Relaxed structures: amorphous B42Si33Li25 oxide

A learned potential made each cell by melting and quenching, and DFT then relaxed it at 0 K.

A cell of the glass, with its volume free (B18Li10O60Si14), relaxed in r2SCAN+rVV10:
102
Lattice="10.5622 0 0 0 10.5622 0 0 0 10.5622" pbc="T T T"
O 0.772 9.925 0.102
O 5.211 0.566 0.307
B 9.844 2.769 0.268
B 7.333 5.854 0.388
O 4.009 2.979 0.45
O 0.24 3.931 0.478
B 3.517 8.649 0.517
O 2.61 0.778 0.94
O 4.529 7.845 0.867
Si 4.104 1.433 1.018
Si 3.429 4.376 0.995
O 0.84 6.891 1.231
B 1.663 10.341 1.186
O 4.544 5.497 1.302
O 8.178 0.393 1.493
O 9.095 2.634 1.473
Li 10.24 5.481 1.546
O 2.489 8.97 1.471
O 7.688 6.114 1.686
O 7.332 8.726 1.66
B 8.268 1.689 1.97
B 4.479 6.803 1.961
B 7.323 10.05 2.108
Si 1.796 7.616 2.251
O 2.589 4.223 2.412
O 0.856 10.493 2.367
O 4.381 1.765 2.616
Si 7.12 7.375 2.582
O 3.198 6.932 2.716
O 5.581 7.039 2.881
O 7.556 2.069 3.091
O 1.227 2.418 3.136
B 1.573 3.717 3.18
O 6.554 10.361 3.159
Si 1.234 0.868 3.585
O 0.982 7.994 3.585
Li 2.942 5.531 3.876
O 8.075 7.424 3.894
O 1.013 4.65 4.042
Si 3.955 1.52 4.13
Li 8.072 3.699 4.061
O 2.692 0.498 4.233
Si 6.765 1.102 4.23
O 9.313 5.437 4.393
B 9.114 6.79 4.511
O 0.163 0.726 4.806
O 5.229 0.93 4.895
O 3.492 2.919 4.859
B 0.692 7.891 4.901
O 9.797 3.23 4.967
B 10.387 4.581 4.95
O 7.747 0.257 5.248
O 6.95 2.661 5.237
O 4.32 5.353 5.175
O 9.996 7.527 5.302
B 5.331 6.284 5.585
Li 3.715 8.71 5.659
Si 10.352 1.95 5.779
O 6.535 5.565 5.775
O 1.691 8.14 5.803
O 5.125 7.535 5.889
Si 3.958 3.979 5.983
O 0.229 4.959 6.335
O 1.017 2.466 6.727
Si 7.966 0.536 6.791
Si 6.588 2.933 6.768
O 9.341 1.409 6.942
O 5.049 3.353 6.985
O 2.765 4.417 6.961
B 7.202 5.469 6.964
Si 1.25 4.02 7.193
Li 6.316 8.259 7.202
O 7.475 4.17 7.408
Si 1.601 8.405 7.443
O 3.096 9.126 7.536
O 8.11 9.634 7.47
O 6.849 1.482 7.558
O 7.52 6.605 7.645
O 0.301 9.422 7.616
Li 10.384 6.181 7.929
O 1.362 7.154 8.364
Si 9.429 9.253 8.37
Li 10.164 2.133 8.568
B 3.968 9.119 8.645
O 5.298 9.203 8.578
O 0.84 4.049 8.748
B 8.212 6.68 8.945
O 9.221 7.759 8.91
O 9.012 5.461 9.136
Li 5.829 0.479 9.17
O 9.372 10.44 9.473
O 8.989 3.096 9.643
B 8.417 4.328 9.675
O 3.249 9.064 9.833
O 7.242 6.879 10.029
B 1.169 4.273 10.084
Li 0.789 7.75 10.12
B 10.425 0.288 10.269
O 0.08 1.618 10.444
O 2.362 4.829 10.399
Li 6.095 8.495 10.381
O 7.356 4.549 10.527

A cell of the glass, with its volume free (B17Li11O59Si14), relaxed in r2SCAN+rVV10:
101
Lattice="10.9205 0 0 0 10.9205 0 0 0 10.9205" pbc="T T T"
O 8.914 2.941 0.043
O 10.496 1.3 0.249
O 2.066 0.851 0.289
Si 0.242 8.195 0.257
O 4.861 4.641 0.59
O 1.793 3.425 1.223
O 7.012 3.924 1.388
Si 2.264 1.927 1.482
B 5.701 4.249 1.598
O 10.781 8.181 1.781
Li 9.89 2.814 1.915
O 3.765 1.668 2.121
B 1.315 4.268 2.279
Li 9.137 7.69 2.41
O 7.467 8.774 2.444
B 6.324 8.058 2.646
O 0.081 4.157 2.723
O 5.08 8.606 2.72
O 2.305 5.115 2.787
O 6.456 6.673 2.771
O 1.538 1.322 2.888
O 5.299 4.283 2.906
Li 1.015 8.958 3.033
O 3.01 10.155 3.035
O 2.575 7.716 3.305
O 8.708 10.722 3.282
Si 3.079 0.815 3.375
O 9.139 2.095 3.53
Si 3.762 8.841 3.64
B 8.076 9.46 3.623
B 8.32 1.059 3.706
Si 5.705 5.601 3.728
Li 10.741 0.628 3.817
Si 2.736 6.197 3.867
O 9.019 8.457 4.184
Li 10.155 3.551 4.256
O 4.323 6.185 4.32
O 7.092 1.134 4.466
O 0.108 9.707 4.615
O 7.029 9.655 4.631
O 3.568 1.195 4.832
B 10.177 8.705 4.879
O 6.676 5.254 4.958
B 6.667 10.865 5.03
O 4.025 8.968 5.187
O 2.009 5.971 5.282
Li 5.233 2.088 5.414
O 0.425 1.572 5.55
Li 2.149 2.154 5.657
O 10.455 7.753 5.909
B 7.279 5.931 5.977
Li 4.814 7.536 5.988
Li 3.962 10.586 6.057
O 5.904 0.063 6.222
Li 0.11 10.679 6.247
B 10.387 2.105 6.311
O 10.287 3.529 6.399
O 6.772 7.14 6.408
O 8.361 5.342 6.521
O 9.501 1.266 6.944
O 4.835 3.111 6.942
Si 2.36 5.952 6.871
B 0.475 7.839 6.875
O 2.432 4.415 7.336
O 3.764 6.65 7.264
O 0.878 9.107 7.296
B 6.814 10.802 7.303
Si 9.229 4.31 7.384
O 1.083 6.764 7.478
O 2.543 1.996 7.617
O 2.636 10.606 7.566
O 7.237 9.557 7.655
O 7.257 1.041 7.833
Si 3.522 3.295 7.805
Li 6.422 2.816 7.938
Si 6.879 7.976 7.852
B 8.588 1.637 8.019
O 8.338 3.113 8.002
B 2.021 9.416 8.004
B 2.077 0.83 8.087
O 5.395 7.913 8.454
O 9.841 5.242 8.567
B 4.514 6.752 8.59
O 8.075 7.298 8.686
O 5.324 5.564 8.85
O 0.993 0.728 8.907
O 2.55 8.806 9.042
O 9.138 1.209 9.276
O 3.839 3.437 9.402
Si 9.096 6.358 9.511
O 3.568 6.799 9.683
O 6.472 3.53 9.827
Si 5.046 4.391 9.91
B 2.595 7.693 9.876
O 10.129 7.323 10.25
B 9.464 1.808 10.408
Si 0.713 0.346 10.468
O 8.23 5.47 10.576
O 0.303 9.735 10.585
Si 7.684 3.974 10.833
O 1.72 7.562 10.899

A cell of the glass, with its volume free (B18Li10O58Si13), relaxed in r2SCAN+rVV10:
99
Lattice="10.3513 0 0 0 10.3513 0 0 0 10.3513" pbc="T T T"
O 3.066 6.183 0.041
Li 1.015 9.305 0.184
O 4.998 10.171 0.34
O 6.664 3.272 0.372
Li 0.272 7.069 0.406
B 9.738 2.78 0.545
Si 3.392 7.696 0.588
O 7.275 9.014 0.615
O 0.712 2.852 0.674
O 4.908 7.717 1.233
Li 8.895 0.195 1.316
Si 5.786 9.069 1.262
O 8.817 2.144 1.398
B 1.815 2.458 1.416
O 9.994 9.005 1.445
O 2.892 3.204 1.51
O 2.226 8.251 1.502
Si 7.518 3.182 1.708
Li 2.237 4.978 1.756
O 0.349 5.78 1.836
O 8.244 4.573 2.01
O 1.617 1.28 2.197
Si 9.316 5.619 2.611
Li 4.309 2.72 2.68
O 8.481 7.039 2.665
Li 1.333 9.45 2.746
O 6.495 2.672 2.849
Si 9.344 8.441 2.806
O 5.968 9.589 2.771
Li 1.504 6.985 2.95
O 3.027 5.833 3.24
O 8.316 9.676 3.234
B 7.049 10.151 3.438
Si 1.725 1.719 3.789
O 0.137 8.1 3.877
O 0.562 2.82 4.079
O 5.568 6.496 4.058
O 3.211 2.112 4.218
B 6.892 2.273 4.234
O 9.559 5.094 4.173
O 6.775 0.794 4.292
Si 3.968 6.38 4.357
O 1.266 0.271 4.454
O 8.27 2.705 4.487
Si 9.601 3.536 4.729
O 3.499 7.897 4.81
B 6.578 6.401 4.954
Li 4.638 1.116 5.241
O 5.875 2.752 5.152
Li 9.472 7.107 5.206
Li 3.893 3.436 5.368
O 7.288 7.534 5.373
O 6.894 5.201 5.504
B 4.084 8.858 5.557
O 3.896 5.497 5.783
B 6.734 8.677 5.927
O 3.325 9.952 5.911
O 5.388 8.9 5.963
Si 1.7 10.212 5.955
O 9.825 3.714 6.345
O 1.801 4.273 6.504
O 7.628 9.529 6.486
B 5.969 2.565 6.587
O 0.885 9.02 6.625
B 6.959 4.856 6.84
B 7.614 0.494 6.921
O 1.453 1.185 6.85
O 6.532 1.264 6.927
O 4.463 2.44 6.965
Si 2.823 5.447 7.009
B 0.552 4.111 7.056
O 2.038 6.824 7.191
O 9.73 6.987 7.176
O 6.579 3.66 7.308
O 8.849 0.902 7.438
O 7.376 5.833 7.725
Si 0.797 7.764 7.651
B 1.378 1.409 8.195
Si 8.577 6.695 8.319
Si 3.971 1.914 8.414
O 0.427 4.417 8.379
O 3.601 5.035 8.355
O 4.135 0.297 8.524
B 9.409 0.535 8.597
O 2.378 2.113 8.779
O 7.972 8.044 8.933
O 0.344 0.896 8.962
O 0.672 8.097 9.178
B 9.742 4.548 9.254
O 9.258 5.815 9.52
O 4.797 2.605 9.57
B 3.887 5.355 9.65
O 3.55 8.637 9.574
B 4.233 9.824 9.592
O 8.687 10.239 9.596
B 7.991 9.072 9.805
O 9.178 3.478 9.86
B 5.504 3.601 10.132
O 5.022 4.879 10.227

A cell of the glass, with its volume free (B17Li11O59Si14), relaxed in r2SCAN+rVV10:
101
Lattice="10.7954 0 0 0 10.7954 0 0 0 10.7954" pbc="T T T"
Si 1.593 1.935 0.02
O 2.495 8.215 0.081
Li 10.242 4.293 0.165
O 4.614 1.573 0.328
B 6.01 1.557 0.403
O 4.263 4.597 0.535
Li 8.149 5.577 0.506
Li 5.763 8.02 0.709
O 0.244 2.518 0.8
B 3.052 4.066 0.835
B 5.054 5.787 0.838
O 7.679 7.878 0.927
B 3.773 0.899 1.226
O 2.441 1.111 1.193
O 6.679 0.759 1.28
O 10.044 0.504 1.539
B 10.043 1.861 1.492
O 6.27 5.512 1.549
O 4.297 6.868 1.545
Si 2.837 7.557 1.496
O 9.742 5.193 1.894
O 1.784 6.4 2.018
O 2.49 4.153 2.077
O 4.337 0.078 2.152
O 9.142 2.574 2.244
B 7.584 8.364 2.341
O 6.261 9.108 2.324
O 0.503 9.165 2.358
Si 5.94 10.678 2.465
Li 10.653 6.686 2.586
B 2.39 5.342 2.744
O 2.808 8.71 2.651
O 8.666 9.254 2.662
Si 9.973 10.141 2.656
Si 9.175 4.085 2.881
Si 6.73 5.793 3.099
B 1.658 9.325 3.091
O 7.523 7.206 3.206
O 7.732 4.552 3.478
O 6.268 0.487 3.914
O 2.83 5.503 3.992
O 10.333 0.075 4.076
O 5.458 5.746 4.07
O 10.161 3.788 4.218
Li 3.8 9.067 4.301
O 1.722 9.975 4.3
Li 0.155 1.915 4.519
O 10.679 6.312 4.735
Si 4.098 6.07 4.891
O 10.684 8.636 4.903
B 0.354 9.998 4.949
B 5.571 0.313 5.121
Li 2.724 0.654 5.225
O 4.36 10.585 5.227
O 3.887 7.562 5.327
Si 10.465 4.831 5.428
B 10.274 7.491 5.396
O 1.759 2.241 5.502
O 4.178 5.025 6.137
O 6.314 0.71 6.241
B 1.84 3.28 6.292
O 0.922 4.349 6.307
O 0.418 10.531 6.294
O 8.82 10.556 6.314
O 9.165 4.999 6.395
O 9.411 7.381 6.468
B 8.686 6.229 6.725
O 6.75 8.987 6.791
Li 3.865 8.673 6.853
Si 7.327 10.509 6.96
B 10.022 10.657 6.953
B 3.859 4.351 7.236
O 2.816 3.478 7.329
O 7.461 6.367 7.285
Si 6.713 7.715 7.777
O 5.156 7.282 7.928
O 10.092 0.104 8.3
O 2.687 9.083 8.307
Li 1.49 10.63 8.302
O 4.581 4.615 8.427
O 7.477 0.101 8.529
Li 1.781 4.525 8.997
Si 4.544 6.179 8.954
O 2.948 6.47 9.029
O 0.59 7.686 9.138
O 7.274 8.174 9.21
Si 2.183 7.947 9.269
Si 8.867 0.215 9.377
O 1.459 1.225 9.456
O 0.342 5.367 9.736
B 10.685 6.597 9.656
Li 4.777 3.268 9.902
O 8.829 1.623 10.139
O 9.401 6.947 10.136
B 7.995 2.752 10.295
O 5.39 6.376 10.311
Si 8.429 8.219 10.343
O 9.047 9.71 10.336
O 6.588 2.444 10.352
O 8.434 3.961 10.434
O 2.468 3.36 10.606

A cell of the glass, with its volume free (B18Li10O60Si14), relaxed in r2SCAN+rVV10:
102
Lattice="10.5306 0 0 0 10.5306 0 0 0 10.5306" pbc="T T T"
Si 7.216 4.011 0.085
B 3.605 8.323 0.153
O 3.951 1.773 0.25
B 2.782 2.461 0.282
O 4.197 7.096 0.273
O 6.275 0.892 0.523
O 7.582 5.555 0.609
B 0.204 8.89 0.558
O 8.486 3.126 0.693
O 7.709 9.295 0.824
O 5.912 3.496 0.919
O 9.68 6.619 0.855
O 1.085 7.889 0.97
Si 5.314 2.017 1.141
O 3.572 9.271 1.106
O 2.671 3.487 1.176
B 0.492 6.681 1.163
B 8.719 5.764 1.313
O 10.206 9.709 1.512
O 1.217 5.636 1.616
O 0.281 3.114 2.018
Si 9.202 3.353 2.117
Si 1.525 4.147 2.09
Si 8.673 9.555 2.085
O 9.012 4.979 2.44
B 3.788 9.495 2.448
O 5.14 1.924 2.747
O 3.432 0.235 2.85
O 8.304 0.287 2.95
O 8.617 8.189 3.008
O 4.292 8.55 3.27
Li 1.799 0.991 3.441
O 8.62 2.613 3.387
B 4.266 1.163 3.637
O 2.077 4.257 3.627
B 8.591 1.242 4.004
Li 6.586 2.721 3.976
O 3.166 2.2 4.152
B 3.171 3.561 4.182
Li 8.325 5.081 4.327
O 6.643 4.517 4.531
O 9.933 0.976 4.6
Si 8.941 8.224 4.586
O 4.983 0.6 4.681
O 4.034 4.356 4.846
Si 4.144 7.964 4.8
B 0.196 10.405 4.834
O 7.533 1.354 4.935
O 5.253 6.768 4.914
O 10.286 9.081 4.869
O 1.495 0.063 5.087
O 9.262 6.715 5.109
O 2.685 7.413 5.09
Si 5.416 5.187 5.228
Li 2.109 5.71 5.191
O 7.72 8.867 5.39
Li 1.707 8.8 5.751
O 4.505 9.126 5.915
B 4.917 10.479 5.9
Li 2.489 1.362 5.984
B 7.232 1.278 6.292
Li 10.285 1.499 6.462
B 7.024 9.197 6.493
O 6.463 10.462 6.572
O 6.191 2.272 6.694
O 0.579 5.755 6.686
Si 9.54 6.292 6.698
O 4.252 0.825 6.933
O 5.415 5.071 6.897
O 8.371 1.564 7.142
O 8.518 5.181 7.084
B 4.984 1.983 7.189
O 2.856 4.882 7.307
O 1.437 2.056 7.363
O 6.846 8.275 7.482
Li 7.857 3.419 7.563
O 9.558 7.657 7.613
O 9.841 10.348 7.611
O 1.416 8.726 7.731
Si 4.32 4.487 7.929
O 4.311 2.867 8.029
Si 1.472 5.354 7.994
Li 6.986 5.612 8.068
Si 10.36 8.954 8.175
B 8.98 0.905 8.291
Li 3.055 1.165 8.533
Si 0.773 2.545 8.732
B 2.118 7.992 8.692
B 6.153 8.249 8.661
O 9.854 1.9 8.936
O 0.773 4.203 8.882
O 1.807 6.668 8.899
O 5.728 6.968 8.964
O 6.992 4.003 9.073
O 8.073 0.294 9.2
O 4.34 5.157 9.413
O 3.008 8.668 9.459
O 5.94 9.301 9.486
B 4.75 6.412 9.768
O 10.401 8.995 9.785
O 1.82 2.054 9.929
Si 7.034 10.27 10.245

A cell of the glass, with its volume free (B17Li11O59Si14), relaxed in r2SCAN+rVV10:
101
Lattice="10.674 0 0 0 10.674 0 0 0 10.674" pbc="T T T"
O 5.476 10.045 0.248
O 0.506 0.955 0.348
Si 1.981 0.359 0.364
O 1.013 4.62 0.43
O 5.216 6.661 0.515
Li 9.054 8.32 0.498
O 2.039 9.435 0.562
B 6.549 7.086 0.706
O 7.67 3.787 0.879
Li 10.188 5.678 0.877
O 0.191 7.517 0.881
O 8.778 1.671 0.977
O 3.531 3.847 1.031
B 8.02 2.658 1.537
B 5.612 9.836 1.534
O 2.834 0.957 1.613
Si 2.057 4.372 1.555
O 6.692 7.337 2.111
O 4.828 8.808 2.224
Li 3.005 9.177 2.213
O 6.434 10.563 2.393
O 2.342 5.736 2.504
B 5.387 7.593 2.516
O 1.623 3.174 2.592
Li 0.687 7.24 2.733
O 7.558 2.519 2.812
O 9.854 5.773 2.83
Si 2.196 1.718 2.929
O 4.755 6.728 3.404
O 1.702 8.804 3.394
O 1.025 0.758 3.488
Si 3.414 5.855 3.72
B 6.558 10.636 3.749
B 8.148 1.796 3.812
B 9.091 5.555 3.781
O 3.402 1.8 4.013
O 3.898 4.371 4.064
Si 1.097 9.985 4.247
O 7.573 0.678 4.324
O 9.323 2.289 4.287
O 5.687 10.033 4.602
O 8.248 5.389 4.735
O 10.252 9.634 4.735
Li 6.284 6.247 4.805
Si 3.905 3.021 4.945
O 2.703 6.535 5.002
O 0.081 7.114 5.269
B 10.072 2.334 5.397
O 5.402 2.719 5.441
O 0.364 3.325 5.414
B 5.199 9.089 5.415
O 8.256 8.212 5.541
O 1.894 10.35 5.643
Si 9.833 8.418 5.699
O 3.914 9.13 5.818
O 5.969 8.017 5.851
Si 1.472 6.685 6.014
O 2.877 3.198 6.214
B 8.325 4.993 6.22
O 7.76 3.725 6.347
O 5.639 5.243 6.272
B 3.029 10.042 6.293
O 9.935 1.509 6.492
Si 6.128 3.747 6.5
B 7.236 8.344 6.479
Si 1.401 3.725 6.593
O 1.345 5.306 6.837
O 8.788 5.822 7.08
Li 4.965 6.772 7.074
O 1.738 7.82 7.143
O 10.206 8.745 7.277
O 3.323 10.631 7.52
O 7.313 8.713 7.729
Si 10.645 1.646 7.941
O 5.687 3.052 7.922
B 0.712 8.353 7.888
O 0.821 3.065 7.982
O 1.08 0.483 8.143
B 2.421 0.418 8.416
Li 8.802 9.352 8.621
O 4.655 7.45 8.713
Li 8.14 6.17 8.841
O 9.566 1.645 9.125
B 5.971 3.502 9.157
O 0.802 8.479 9.209
Li 6.09 8.64 9.272
O 7.009 4.363 9.357
Li 0.116 4.263 9.569
O 4.031 4.991 9.642
O 2.859 0.749 9.693
Si 4.138 6.618 9.937
O 9.146 4.991 10.085
O 5.165 3.015 10.211
Li 4.826 1.002 10.298
B 8.016 4.366 10.348
O 9.124 10 10.342
B 4.208 3.976 10.546
O 2.683 7.063 10.534
O 7.465 7.333 10.466
Si 9.599 0.807 10.57
Si 1.392 8.025 10.658
